Relaxed point defects in GaN (P63mc)

Each is one defect in a periodic cell, named by the atoms that it adds and removes. Nearby atoms may have rearranged, and its site needn't be the most stable one. Unless it was free, the lattice is the bulk crystal's, which may come from another functional.

Zn in place of one Ga atom (Ga35N36Zn, charge -1), relaxed in r2SCAN:
72
Lattice="9.5494 0 0 4.7747 8.27 0 0 0 10.3669" pbc="T T T"
Zn 9.559 1.842 0.007
N 9.553 7.35 1.95
N 3.187 1.836 1.953
N 6.369 1.836 1.953
N 9.552 1.836 2.024
N 4.778 4.593 1.952
N 7.962 4.594 1.953
N 11.144 4.594 1.953
N 6.37 7.35 1.954
N 12.735 7.35 1.954
Ga 1.583 0.925 2.589
Ga 4.778 0.919 2.583
Ga 7.973 0.925 2.589
Ga 3.184 3.673 2.583
Ga 6.373 3.672 2.583
Ga 9.553 3.66 2.589
Ga 4.778 6.435 2.583
Ga 7.96 6.43 2.583
Ga 11.146 6.43 2.583
N 4.781 0.92 4.54
N 3.191 3.678 4.54
N 6.372 3.678 4.54
N 4.781 6.434 4.54
N 7.965 6.435 4.539
N 11.147 6.435 4.54
N 1.604 0.918 4.552
N 7.959 0.918 4.552
N 9.556 3.685 4.552
Ga 3.19 1.839 5.184
Ga 6.372 1.839 5.183
Ga 9.556 1.841 5.182
Ga 4.781 4.597 5.182
Ga 7.965 4.597 5.184
Ga 11.147 4.597 5.184
Ga 6.374 7.353 5.184
Ga 9.556 7.353 5.183
Ga 12.738 7.354 5.184
N 3.19 1.839 7.13
N 6.365 1.839 7.129
N 9.553 1.836 7.131
N 4.778 4.593 7.134
N 7.957 4.595 7.129
N 11.149 4.595 7.129
N 6.369 7.345 7.129
N 9.553 7.349 7.135
N 12.736 7.345 7.13
Ga 1.594 0.918 7.792
Ga 4.778 0.92 7.782
Ga 7.961 0.918 7.79
Ga 3.185 3.673 7.778
Ga 6.371 3.673 7.778
Ga 9.553 3.674 7.791
Ga 4.778 6.432 7.778
Ga 7.959 6.43 7.782
Ga 11.147 6.429 7.782
N 1.652 0.892 9.706
N 4.783 0.924 9.729
N 7.916 0.893 9.706
N 3.194 3.679 9.729
N 6.372 3.68 9.728
N 9.558 3.738 9.706
N 4.783 6.433 9.728
N 7.965 6.434 9.728
N 11.151 6.434 9.729
Ga 3.18 1.832 10.359
Ga 6.386 1.832 10.359
Ga 4.782 4.598 10.364
Ga 7.98 4.592 10.359
Ga 11.136 4.592 10.359
Ga 6.376 7.369 10.359
Ga 9.557 7.354 10.358
Ga 12.739 7.369 10.359

Zn in place of one Ga atom (Ga35N36Zn, charge +1), relaxed in r2SCAN:
72
Lattice="9.5494 0 0 4.7747 8.27 0 0 0 10.3669" pbc="T T T"
Zn 9.568 1.855 0.001
N 3.18 1.834 1.942
N 6.366 1.837 1.94
N 4.769 4.589 1.941
N 7.955 4.595 1.942
N 11.138 4.593 1.942
N 6.365 7.346 1.942
N 9.549 7.35 1.939
N 12.733 7.35 1.941
N 9.553 1.839 1.986
Ga 1.576 0.912 2.587
Ga 4.771 0.912 2.583
Ga 7.961 0.918 2.586
Ga 3.174 3.669 2.586
Ga 6.363 3.674 2.582
Ga 9.538 3.663 2.587
Ga 4.772 6.427 2.583
Ga 7.954 6.429 2.583
Ga 11.135 6.429 2.582
N 1.6 0.917 4.54
N 4.779 0.921 4.532
N 7.958 0.919 4.537
N 3.186 3.678 4.534
N 6.368 3.679 4.53
N 9.552 3.685 4.54
N 4.779 6.432 4.53
N 7.964 6.436 4.531
N 11.145 6.436 4.531
Ga 3.188 1.841 5.174
Ga 6.371 1.845 5.17
Ga 9.559 1.844 5.167
Ga 4.779 4.597 5.174
Ga 7.961 4.601 5.173
Ga 11.146 4.599 5.174
Ga 6.373 7.352 5.173
Ga 9.554 7.354 5.174
Ga 12.74 7.352 5.171
N 3.18 1.834 7.124
N 6.358 1.837 7.119
N 9.545 1.834 7.119
N 4.766 4.588 7.126
N 7.947 4.592 7.119
N 11.138 4.591 7.124
N 6.36 7.34 7.119
N 9.545 7.348 7.126
N 12.729 7.342 7.12
Ga 1.583 0.906 7.768
Ga 4.769 0.913 7.762
Ga 7.95 0.912 7.756
Ga 3.174 3.668 7.766
Ga 6.36 3.672 7.763
Ga 9.536 3.672 7.77
Ga 4.77 6.425 7.762
Ga 7.95 6.426 7.765
Ga 11.134 6.427 7.763
N 1.633 0.886 9.694
N 4.781 0.924 9.715
N 7.922 0.897 9.686
N 3.184 3.676 9.717
N 6.369 3.682 9.715
N 9.544 3.727 9.694
N 4.781 6.432 9.715
N 7.965 6.438 9.715
N 11.147 6.437 9.715
Ga 3.18 1.844 10.366
Ga 6.385 1.855 10.363
Ga 4.78 4.599 10.362
Ga 7.973 4.605 10.359
Ga 11.143 4.593 10.365
Ga 6.38 7.358 10.36
Ga 9.556 7.356 10.359
Ga 12.753 7.359 10.363

Zn in place of one Ga atom (Ga35N36Zn, charge +3), loosely relaxed in r2SCAN:
72
Lattice="9.5494 0 0 4.7747 8.27 0 0 0 10.3669" pbc="T T T"
Ga 9.613 7.381 0.001
Ga 6.475 1.943 0.185
Ga 12.877 7.373 0.174
N 8.492 1.227 0.495
N 9.189 1.626 1.763
N 3.079 1.809 1.922
N 11.062 4.512 1.923
N 4.713 4.565 1.933
N 7.88 4.579 1.917
N 6.315 7.291 1.915
N 9.503 7.325 1.942
N 6.238 1.826 2.086
N 12.652 7.258 2.082
Ga 1.491 0.845 2.483
Ga 9.43 3.627 2.492
Ga 4.647 0.875 2.611
Ga 3.126 3.642 2.58
Ga 6.296 3.688 2.618
Ga 11.037 6.343 2.605
Ga 4.747 6.372 2.614
Ga 7.922 6.412 2.579
Ga 7.714 0.79 2.773
N 1.542 0.911 4.453
N 9.511 3.645 4.459
N 3.162 3.668 4.529
N 6.331 3.688 4.55
N 4.76 6.408 4.546
N 7.945 6.43 4.521
N 11.095 6.408 4.546
N 4.727 0.896 4.55
N 7.909 0.897 4.682
Ga 3.147 1.828 5.143
Ga 9.561 1.847 5.127
Ga 7.931 4.593 5.141
Ga 11.113 4.568 5.142
Ga 6.35 7.333 5.139
Ga 6.271 1.869 5.162
Ga 4.747 4.582 5.201
Ga 9.524 7.337 5.199
Ga 12.707 7.261 5.164
N 3.222 1.845 7.102
N 6.365 1.87 7.135
N 9.602 1.869 7.136
N 4.781 4.602 7.146
N 7.949 4.614 7.085
N 11.162 4.628 7.101
N 6.374 7.338 7.085
N 12.755 7.339 7.138
N 9.572 7.367 7.151
Ga 7.973 0.932 7.298
Ga 1.668 0.878 7.698
Ga 9.548 3.763 7.698
Ga 4.801 0.928 7.796
Ga 3.185 3.681 7.754
Ga 6.376 3.699 7.778
Ga 4.797 6.436 7.777
Ga 7.97 6.443 7.752
Ga 11.158 6.455 7.796
N 1.812 0.86 9.627
N 9.602 3.869 9.629
N 3.226 3.695 9.705
N 6.428 3.69 9.729
N 4.825 6.476 9.729
N 8.03 6.466 9.698
N 4.962 0.964 9.753
N 11.271 6.553 9.757
Zn 9.942 2.044 9.887
Ga 7.993 4.651 10.343
Ga 6.443 7.344 10.342
Ga 3.31 1.864 10.356
Ga 4.811 4.609 10.356
Ga 11.224 4.668 10.353

Zn in place of one Ga atom (Ga35N36Zn, atomic moments summing to 0.8 μB), relaxed in r2SCAN:
72
Lattice="9.5494 0 0 4.7747 8.27 0 0 0 10.3669" pbc="T T T"
Ga 3.184 1.84 0.001
Ga 6.388 1.853 0.004
Zn 9.578 1.854 0.014
Ga 4.784 4.596 0
Ga 11.143 4.591 -0.001
Ga 12.756 7.355 0.003
N 3.187 1.833 1.949
N 4.777 4.589 1.949
N 7.962 4.594 1.949
N 11.145 4.592 1.948
N 9.556 7.349 1.947
N 6.372 1.836 1.95
N 9.555 1.836 2.003
N 6.372 7.346 1.951
N 12.739 7.348 1.951
Ga 1.584 0.915 2.591
Ga 4.779 0.914 2.587
Ga 7.971 0.919 2.593
Ga 3.183 3.67 2.588
Ga 6.373 3.674 2.587
Ga 9.549 3.662 2.59
Ga 4.781 6.428 2.588
Ga 7.963 6.429 2.587
Ga 11.145 6.428 2.587
N 1.605 0.916 4.548
N 4.783 0.92 4.539
N 7.962 0.918 4.549
N 3.191 3.677 4.539
N 6.373 3.678 4.538
N 9.557 3.683 4.547
N 4.783 6.432 4.539
N 7.968 6.435 4.538
N 11.149 6.434 4.539
Ga 3.191 1.839 5.179
Ga 6.374 1.841 5.178
Ga 9.56 1.842 5.174
Ga 4.782 4.595 5.179
Ga 7.965 4.598 5.179
Ga 11.148 4.596 5.179
Ga 6.376 7.351 5.179
Ga 9.557 7.353 5.179
Ga 12.741 7.351 5.179
N 3.189 1.835 7.129
N 6.366 1.837 7.129
N 9.554 1.834 7.127
N 4.776 4.588 7.132
N 7.957 4.592 7.126
N 11.147 4.591 7.129
N 6.369 7.34 7.127
N 9.554 7.347 7.132
N 12.737 7.341 7.129
Ga 1.595 0.909 7.773
Ga 4.779 0.915 7.768
Ga 7.963 0.914 7.762
Ga 3.184 3.67 7.771
Ga 6.371 3.674 7.769
Ga 9.549 3.673 7.776
Ga 4.78 6.426 7.769
Ga 7.96 6.427 7.772
Ga 11.146 6.426 7.77
N 1.641 0.884 9.699
N 4.789 0.922 9.722
N 7.923 0.892 9.695
N 3.19 3.675 9.724
N 6.374 3.681 9.722
N 9.55 3.727 9.7
N 4.787 6.43 9.723
N 7.97 6.436 9.722
N 11.153 6.437 9.723
Ga 7.977 4.6 10.363
Ga 6.382 7.356 10.365
Ga 9.559 7.352 10.364

Zn in place of one Ga atom (Ga35N36Zn, charge +2, atomic moments summing to 0.8 μB), loosely relaxed in r2SCAN:
72
Lattice="9.5494 0 0 4.7747 8.27 0 0 0 10.3669" pbc="T T T"
Ga 9.608 7.385 0.001
Ga 6.465 1.949 0.179
Ga 12.875 7.375 0.176
N 8.475 1.22 0.492
N 9.194 1.632 1.749
N 3.077 1.809 1.919
N 11.063 4.515 1.92
N 4.714 4.56 1.932
N 7.876 4.579 1.921
N 6.312 7.287 1.92
N 9.502 7.324 1.943
N 6.241 1.822 2.083
N 12.655 7.254 2.081
Ga 1.491 0.84 2.481
Ga 9.43 3.627 2.485
Ga 4.647 0.874 2.609
Ga 3.126 3.642 2.579
Ga 6.295 3.685 2.62
Ga 11.038 6.344 2.607
Ga 4.746 6.367 2.618
Ga 7.922 6.412 2.582
Ga 7.719 0.784 2.767
N 1.541 0.908 4.454
N 4.728 0.894 4.547
N 9.513 3.642 4.457
N 3.164 3.666 4.524
N 4.762 6.404 4.55
N 7.945 6.427 4.523
N 11.095 6.408 4.546
N 6.333 3.684 4.551
N 7.913 0.895 4.675
Ga 3.149 1.831 5.142
Ga 9.563 1.847 5.13
Ga 7.932 4.594 5.143
Ga 11.117 4.571 5.142
Ga 6.351 7.334 5.141
Ga 6.273 1.866 5.16
Ga 4.747 4.581 5.203
Ga 9.525 7.339 5.2
Ga 12.707 7.259 5.16
N 3.222 1.844 7.097
N 6.367 1.867 7.134
N 9.603 1.869 7.141
N 4.783 4.599 7.148
N 7.952 4.611 7.089
N 11.166 4.624 7.098
N 6.377 7.339 7.087
N 12.757 7.337 7.135
N 9.573 7.365 7.152
Ga 7.977 0.93 7.297
Ga 1.677 0.879 7.706
Ga 9.557 3.768 7.705
Ga 4.803 0.927 7.793
Ga 3.188 3.678 7.753
Ga 6.381 3.698 7.777
Ga 4.802 6.434 7.775
Ga 7.975 6.443 7.754
Ga 11.16 6.451 7.795
N 1.806 0.853 9.636
N 9.598 3.888 9.636
N 3.221 3.696 9.706
N 6.424 3.696 9.73
N 4.821 6.472 9.729
N 8.024 6.47 9.701
N 4.958 0.965 9.752
N 11.269 6.562 9.755
Zn 9.954 2.066 9.901
Ga 3.299 1.862 10.349
Ga 7.988 4.654 10.346
Ga 11.218 4.677 10.349
Ga 6.433 7.346 10.345
Ga 4.802 4.61 10.354
